Relaxed structures: F-43m InSb(110) on R-3m RbNdO2(0001)

3 cells of InSb(110) on 8 of RbNdO2(0001), with [001] along [1-100]; the film is strained by +5.0% and −3.6% in the plane and +0.4% along its normal. The learned potential PET-MAD placed the film on the substrate, for up to three pairs of terminations. DFT then relaxed up to 6 Å on each side of the interface, with the rest of the substrate held and the rest of the film rigid, and the same atoms of each slab alone.

The interface (30 In, 24 Nd, 48 O, 24 Rb and 30 Sb atoms), relaxed in r2SCAN+rVV10:
156
Lattice="-5.4508 -3.147 0 7.2678 -12.5882 0 0 0 56" pbc="T T F"
Rb 3.429 -12.706 6.708
Rb 1.612 -9.559 6.708
Rb -0.205 -6.412 6.708
Rb -2.022 -3.265 6.708
O 5.334 -13.702 8.502
O 3.517 -10.555 8.502
O 1.7 -7.408 8.502
O -0.117 -4.261 8.502
O 1.867 -13.606 8.695
O 0.05 -10.459 8.695
O -1.767 -7.312 8.695
O -3.584 -4.165 8.695
Nd 5.443 -11.54 9.649
Nd 3.626 -8.392 9.649
Nd 1.809 -5.245 9.649
Nd -0.008 -2.098 9.649
Nd 3.615 -14.693 9.909
Nd 1.798 -11.546 9.909
Nd -0.019 -8.399 9.909
Nd -1.836 -5.252 9.909
O 5.381 -9.48 10.993
O 3.564 -6.333 10.993
O 1.747 -3.186 10.993
O -0.07 -0.039 10.993
O 3.671 -12.563 11.087
O 1.855 -9.416 11.087
O 0.038 -6.269 11.087
O -1.779 -3.122 11.087
Rb 1.817 -13.637 13.058
Rb 0 -10.49 13.058
Rb 3.634 -10.49 13.058
Rb -1.817 -7.343 13.058
Rb 1.817 -7.343 13.058
Rb -3.634 -4.196 13.058
Rb 0 -4.196 13.058
Rb -1.817 -1.049 13.058
O 1.817 -11.539 15.124
O 5.451 -11.539 15.124
O 0 -8.392 15.124
O 3.634 -8.392 15.124
O -1.817 -5.245 15.124
O 1.817 -5.245 15.124
O -3.634 -2.098 15.124
O 0 -2.098 15.124
Nd 3.634 -12.588 16.318
Nd 1.817 -9.441 16.318
Nd 5.451 -9.441 16.318
Nd 0 -6.294 16.318
Nd 3.634 -6.294 16.318
Nd -1.817 -3.147 16.318
Nd 1.817 -3.147 16.318
Nd 0 0 16.318
O 1.817 -13.637 17.512
O 0 -10.49 17.512
O 3.634 -10.49 17.512
O -1.817 -7.343 17.512
O 1.817 -7.343 17.512
O -3.634 -4.196 17.512
O 0 -4.196 17.512
O -1.817 -1.049 17.512
Rb 1.817 -11.539 19.577
Rb 5.451 -11.539 19.577
Rb 0 -8.392 19.577
Rb 3.634 -8.392 19.577
Rb -1.817 -5.245 19.577
Rb 1.817 -5.245 19.577
Rb -3.634 -2.098 19.577
Rb 0 -2.098 19.577
O 3.602 -12.607 21.59
O 1.782 -9.465 21.585
O -0.04 -6.318 21.582
O -1.854 -3.165 21.585
O 1.884 -15.693 21.682
O 0.071 -12.552 21.682
O -1.755 -9.409 21.673
O -3.575 -6.257 21.673
Nd 3.654 -10.479 22.728
Nd 1.829 -7.336 22.729
Nd 0.013 -4.19 22.728
Nd -1.796 -1.038 22.729
Nd -1.829 -7.351 22.942
Nd 1.827 -13.632 22.972
Nd 0 -10.494 22.955
Nd -3.637 -4.194 22.956
O 5.402 -11.567 23.912
O 3.575 -8.424 23.909
O 1.749 -5.284 23.905
O -0.057 -2.134 23.909
O 1.938 -11.47 24.08
O 0.101 -8.335 24.06
O -1.716 -5.186 24.06
O -3.513 -2.029 24.081
Rb 2 -9.325 25.846
Rb 0.105 -6.233 25.829
Rb -1.62 -3.048 25.847
Rb 3.912 -12.426 25.872
Sb -5.158 -3.635 27.85
Sb -0.286 -12.073 27.851
Sb 2.709 -4.717 27.891
In 1.945 -13.552 28.814
In -0.5 -9.378 28.786
In -2.931 -5.166 28.787
In 4.003 -9.564 30.392
In 1.555 -5.384 30.416
In -0.841 -1.173 30.391
Sb 3.876 -12.436 30.503
Sb 1.438 -8.259 30.481
Sb -0.993 -4.047 30.481
In 2.426 -13.273 32.787
Sb -0.109 -11.94 32.786
In 0.003 -9.077 32.787
Sb -2.532 -7.744 32.786
In -2.42 -4.881 32.787
Sb -4.954 -3.547 32.786
Sb 3.828 -12.464 35.102
In 3.94 -9.602 35.103
Sb 1.405 -8.268 35.102
In 1.517 -5.405 35.103
Sb -1.018 -4.072 35.102
In -0.905 -1.21 35.103
In 2.426 -13.273 37.419
Sb -0.109 -11.94 37.419
In 0.003 -9.077 37.419
Sb -2.532 -7.744 37.419
In -2.42 -4.881 37.419
Sb -4.954 -3.547 37.419
Sb 3.828 -12.464 39.735
In 3.94 -9.602 39.736
Sb 1.405 -8.268 39.735
In 1.517 -5.405 39.736
Sb -1.018 -4.072 39.735
In -0.905 -1.21 39.736
In 2.426 -13.273 42.052
Sb -0.109 -11.94 42.051
In 0.003 -9.077 42.052
Sb -2.532 -7.744 42.051
In -2.42 -4.881 42.052
Sb -4.954 -3.547 42.051
Sb 3.828 -12.464 44.367
In 3.94 -9.602 44.368
Sb 1.405 -8.268 44.367
In 1.517 -5.405 44.368
Sb -1.018 -4.072 44.367
In -0.905 -1.21 44.368
In 2.477 -13.257 46.74
Sb -0.061 -11.925 46.654
In 0.054 -9.061 46.74
Sb -2.484 -7.729 46.654
In -2.369 -4.865 46.74
Sb -4.906 -3.533 46.654
In 3.54 -9.841 48.469
In 1.118 -5.645 48.469
In -1.305 -1.449 48.469
Sb 3.64 -12.584 49.25
Sb 1.218 -8.388 49.25
Sb -1.205 -4.192 49.25

The strained slab of F-43m InSb(110) alone (30 In and 30 Sb atoms), relaxed in r2SCAN+rVV10:
60
Lattice="-5.4508 -3.147 0 7.2678 -12.5882 0 0 0 34.56" pbc="T T F"
Sb -0.291 -12.037 6.607
Sb -2.714 -7.841 6.607
Sb -5.137 -3.645 6.607
In 2.031 -13.491 7.389
In -0.392 -9.295 7.389
In -2.815 -5.099 7.389
In 3.995 -9.564 9.117
In 1.572 -5.368 9.117
In -0.85 -1.172 9.117
Sb 3.88 -12.428 9.204
Sb 1.457 -8.232 9.204
Sb -0.965 -4.036 9.204
In 2.43 -13.251 11.49
Sb -0.105 -11.917 11.489
In 0.007 -9.055 11.49
Sb -2.527 -7.721 11.489
In -2.415 -4.859 11.49
Sb -4.95 -3.525 11.489
Sb 3.832 -12.442 13.805
In 3.944 -9.579 13.806
Sb 1.409 -8.246 13.805
In 1.522 -5.383 13.806
Sb -1.013 -4.05 13.805
In -0.901 -1.187 13.806
In 2.43 -13.251 16.122
Sb -0.105 -11.917 16.122
In 0.007 -9.055 16.122
Sb -2.527 -7.721 16.122
In -2.415 -4.859 16.122
Sb -4.95 -3.525 16.122
Sb 3.832 -12.442 18.438
In 3.944 -9.579 18.439
Sb 1.409 -8.246 18.438
In 1.522 -5.383 18.439
Sb -1.013 -4.05 18.438
In -0.901 -1.187 18.439
In 2.43 -13.251 20.755
Sb -0.105 -11.917 20.754
In 0.007 -9.055 20.755
Sb -2.527 -7.721 20.754
In -2.415 -4.859 20.755
Sb -4.95 -3.525 20.754
Sb 3.832 -12.442 23.07
In 3.944 -9.579 23.071
Sb 1.409 -8.246 23.07
In 1.522 -5.383 23.071
Sb -1.013 -4.05 23.07
In -0.901 -1.187 23.071
In 2.481 -13.235 25.443
Sb -0.056 -11.903 25.356
In 0.059 -9.039 25.443
Sb -2.479 -7.707 25.356
In -2.364 -4.843 25.443
Sb -4.902 -3.511 25.356
In 3.545 -9.819 27.172
In 1.122 -5.623 27.172
In -1.3 -1.427 27.172
Sb 3.645 -12.562 27.953
Sb 1.222 -8.366 27.953
Sb -1.2 -4.169 27.953
